Relaxed structures: Ca3FeNb2O9

In Ca3FeNb2O9, every Fe atom was replaced by Co, Sr, Cd or Sn. Each began in the structure of Ca3FeNb2O9, and the atoms and the lattice relaxed within its symmetry.

Ca3CoNb2O9 (P-3m1), spin-polarized, unstable to distortion according to a learned potential, relaxed in PBEsol:
{"group": "P-3m1", "cell": {"a": 5.546, "c": 6.818}, "sites": [["Ca", "1a", 0, 0, 0], ["Ca", "2d", "1/3", "2/3", 0.3396], ["Co", "1b", 0, 0, 0.5], ["Nb", "2d", "1/3", "2/3", 0.819], ["O", "3e", 0, 0.5, 0], ["O", "6i", 0.1665, 0.3329, 0.6677]]}

Ca3SrNb2O9 (P-3m1), unstable to distortion according to a learned potential, relaxed in r2SCAN:
{"group": "P-3m1", "cell": {"a": 5.664, "c": 8.114}, "sites": [["Ca", "1a", 0, 0, 0], ["Ca", "2d", "1/3", "2/3", 0.2108], ["Nb", "2d", "1/3", "2/3", 0.8254], ["O", "3e", 0, 0.5, 0], ["O", "6i", 0.1646, 0.3291, 0.7228], ["Sr", "1b", 0, 0, 0.5]]}

Ca3CdNb2O9 (P-3m1), unstable to distortion according to a learned potential, relaxed in PBEsol:
{"group": "P-3m1", "cell": {"a": 5.607, "c": 7.539}, "sites": [["Ca", "1a", 0, 0, 0], ["Ca", "2d", "1/3", "2/3", 0.2387], ["Cd", "1b", 0, 0, 0.5], ["Nb", "2d", "1/3", "2/3", 0.8185], ["O", "3e", 0, 0.5, 0], ["O", "6i", 0.1634, 0.3269, 0.7049]]}

Ca3SnNb2O9 (P-3m1), unstable to distortion according to a learned potential, relaxed in r2SCAN:
{"group": "P-3m1", "cell": {"a": 5.684, "c": 6.941}, "sites": [["Ca", "1a", 0, 0, 0], ["Ca", "2d", "1/3", "2/3", 0.3704], ["Nb", "2d", "1/3", "2/3", 0.8452], ["O", "3e", 0, 0.5, 0], ["O", "6i", 0.1695, 0.339, 0.6631], ["Sn", "1b", 0, 0, 0.5]]}

Ca3SnNb2O9 (P-3m1), unstable to distortion according to a learned potential, relaxed in PBEsol:
{"group": "P-3m1", "cell": {"a": 5.675, "c": 6.92}, "sites": [["Ca", "1a", 0, 0, 0], ["Ca", "2d", "1/3", "2/3", 0.3756], ["Nb", "2d", "1/3", "2/3", 0.8464], ["O", "3e", 0, 0.5, 0], ["O", "6i", 0.1705, 0.3411, 0.6629], ["Sn", "1b", 0, 0, 0.5]]}

Ca3CdNb2O9 (P-3m1), held on the lattice of Ca3FeNb2O9, relaxed in r2SCAN:
{"group": "P-3m1", "cell": {"a": 5.587, "c": 6.867}, "sites": [["Ca", "1a", 0, 0, 0], ["Ca", "2d", "1/3", "2/3", 0.2906], ["Cd", "1b", 0, 0, 0.5], ["Nb", "2d", "1/3", "2/3", 0.8215], ["O", "3e", 0, 0.5, 0], ["O", "6i", 0.1666, 0.3333, 0.692]]}

Ca3CdNb2O9 (P-3m1), held on the lattice of Ca3FeNb2O9, relaxed in PBEsol:
{"group": "P-3m1", "cell": {"a": 5.566, "c": 6.847}, "sites": [["Ca", "1a", 0, 0, 0], ["Ca", "2d", "1/3", "2/3", 0.2822], ["Cd", "1b", 0, 0, 0.5], ["Nb", "2d", "1/3", "2/3", 0.8201], ["O", "3e", 0, 0.5, 0], ["O", "6i", 0.165, 0.33, 0.6943]]}
